Relaxed crystal structures

Sb4SiTe7 (P-3m1), relaxed in r2SCAN+D4:
{"group": "P-3m1", "cell": {"a": 4.25, "c": 24.153}, "sites": [["Sb", "2d", "1/3", "2/3", 0.1498], ["Sb", "2d", "1/3", "2/3", 0.4174], ["Si", "1a", 0, 0, 0], ["Te", "1b", 0, 0, 0.5], ["Te", "2c", 0, 0, 0.2206], ["Te", "2d", "1/3", "2/3", 0.6534], ["Te", "2d", "1/3", "2/3", 0.9342]]}

Bi4SiTe7 (P-3m1), relaxed in r2SCAN+D4:
{"group": "P-3m1", "cell": {"a": 4.356, "c": 24.602}, "sites": [["Bi", "2d", "1/3", "2/3", 0.1506], ["Bi", "2d", "1/3", "2/3", 0.4161], ["Si", "1a", 0, 0, 0], ["Te", "1b", 0, 0, 0.5], ["Te", "2c", 0, 0, 0.221], ["Te", "2d", "1/3", "2/3", 0.6542], ["Te", "2d", "1/3", "2/3", 0.9345]]}
